Relaxed structures: Pmn21 Te2SO7(010) on P63/mmc BaAgP(10-10)

1 cell of Te2SO7(010) on 1 of BaAgP(10-10), with [001] along [1-210]; the film is strained by +0.5% and −2.5% in the plane and +0.9% along its normal. The learned potential PET-MAD placed the film on the substrate, for up to three pairs of terminations. DFT then relaxed up to 6 Å on each side of the interface, with the rest of the substrate held and the rest of the film rigid, and the same atoms of each slab alone.

The interface (12 Ag, 12 Ba, 42 O, 12 P, 6 S and 12 Te atoms), relaxed in r2SCAN+rVV10:
96
Lattice="4.4837 0 0 0 8.8647 0 0 0 60.48" pbc="T T F"
Ag 2.243 6.646 7.11
P 0.002 6.645 8.075
Ba 2.246 0.033 9.39
Ba 2.241 4.402 9.392
P 0 2.22 10.615
Ag 4.482 6.648 10.649
P 2.24 6.653 11.919
Ag 2.246 2.215 11.967
Ba 0 0 13.245
Ba 0 4.432 13.245
P 2.242 2.216 14.539
Ag 2.242 6.649 14.539
Ag 0 2.216 15.834
P 0 6.649 15.834
Ba 2.242 0 17.128
Ba 2.242 4.432 17.128
P 0 2.216 18.422
Ag 0 6.649 18.422
Ag 2.242 2.216 19.717
P 2.242 6.649 19.717
Ba 0 0 21.011
Ba 0 4.432 21.011
P 2.242 2.216 22.305
Ag 2.242 6.649 22.305
Ag 0 2.216 23.6
P 0 6.649 23.6
Ba 2.242 0 24.894
Ba 2.242 4.432 24.894
Ag 0.025 6.649 26.168
P 4.447 2.216 26.261
P 2.272 6.649 27.368
Ag 2.187 2.216 27.547
Ba 4.405 4.498 28.796
Ba 4.406 8.798 28.797
P 2.162 2.218 30.23
O 0.724 6.647 30.264
Ag 4.409 2.216 31.167
S 4.474 6.645 31.52
O 3.623 5.42 31.578
O 3.624 7.871 31.582
O 0.908 6.642 32.676
Te 2.474 4.845 33.502
Te 2.476 8.434 33.513
O 4.179 0.215 34.087
O 4.177 4.197 34.077
O 3.002 6.639 34.093
O 1.94 4.564 35.42
O 1.942 8.712 35.43
O 0.719 2.207 35.452
Te 0.226 0.434 36.03
Te 0.223 3.981 36.02
O 0.402 6.637 37.039
O 3.211 2.21 37.159
O 1.323 0.975 37.947
O 1.314 3.444 37.95
S 2.134 2.213 38.162
S 4.393 6.641 38.415
O 3.563 5.412 38.617
O 3.57 7.871 38.618
O 0.996 6.65 39.407
O 2.628 2.211 39.533
Te 2.49 4.854 40.526
Te 2.495 8.432 40.532
O 4.207 0.156 41.109
O 4.2 4.261 41.106
O 2.956 6.642 41.111
O 0.721 2.211 42.461
O 1.963 4.596 42.454
O 1.97 8.691 42.458
Te 0.258 0.42 43.033
Te 0.251 4.002 43.027
O 0.405 6.648 44.037
O 3.211 2.21 44.152
O 1.323 0.975 44.941
O 1.314 3.444 44.943
S 2.134 2.213 45.155
S 4.393 6.641 45.409
O 3.563 5.412 45.61
O 3.57 7.871 45.611
O 0.996 6.65 46.4
O 2.628 2.211 46.527
Te 2.488 4.864 47.541
Te 2.502 8.427 47.541
O 4.202 0.177 48.135
O 4.184 4.234 48.134
O 3.013 6.643 48.116
O 0.779 2.214 49.419
O 1.934 4.651 49.481
O 1.951 8.65 49.483
Te 0.267 0.472 50.086
Te 0.254 3.951 50.083
O 3.24 2.215 50.983
O 1.381 0.992 51.883
O 1.381 3.442 51.881
S 2.236 2.217 52.11
O 2.816 2.217 53.402

The strained slab of Pmn21 Te2SO7(010) alone (42 O, 6 S and 12 Te atoms), relaxed in r2SCAN+rVV10:
60
Lattice="4.4837 0 0 0 8.8647 0 0 0 38.4" pbc="T T F"
O 0.582 6.645 7.608
S 4.465 6.644 8.889
O 3.607 5.423 9.114
O 3.607 7.865 9.118
O 0.981 6.643 10.031
Te 2.481 4.909 10.911
Te 2.484 8.376 10.919
O 4.163 0.199 11.512
O 4.16 4.214 11.505
O 2.983 6.64 11.585
O 1.926 4.6 12.841
O 1.929 8.681 12.848
O 0.728 2.209 12.859
Te 0.234 0.433 13.444
Te 0.229 3.986 13.435
O 0.399 6.638 14.457
O 3.21 2.211 14.577
O 1.322 0.977 15.366
O 1.313 3.445 15.368
S 2.133 2.214 15.58
S 4.392 6.642 15.834
O 3.562 5.414 16.035
O 3.568 7.872 16.036
O 0.995 6.651 16.825
O 2.627 2.212 16.952
Te 2.489 4.856 17.945
Te 2.494 8.434 17.951
O 4.206 0.157 18.527
O 4.198 4.262 18.524
O 2.954 6.643 18.529
O 0.72 2.212 19.879
O 1.962 4.597 19.873
O 1.968 8.692 19.877
Te 0.249 4.003 20.446
Te 0.256 0.421 20.451
O 0.403 6.649 21.455
O 3.21 2.211 21.571
O 1.322 0.977 22.359
O 1.313 3.445 22.362
S 2.133 2.214 22.574
S 4.392 6.642 22.827
O 3.562 5.414 23.029
O 3.568 7.872 23.03
O 0.995 6.651 23.819
O 2.627 2.212 23.946
Te 2.487 4.866 24.96
Te 2.5 8.428 24.959
O 3.011 6.644 25.534
O 4.2 0.179 25.554
O 4.182 4.235 25.553
O 0.778 2.215 26.837
O 1.932 4.652 26.899
O 1.949 8.651 26.902
Te 0.266 0.473 27.504
Te 0.252 3.953 27.502
O 3.238 2.216 28.401
O 1.379 0.994 29.301
O 1.38 3.443 29.3
S 2.235 2.218 29.529
O 2.814 2.218 30.82
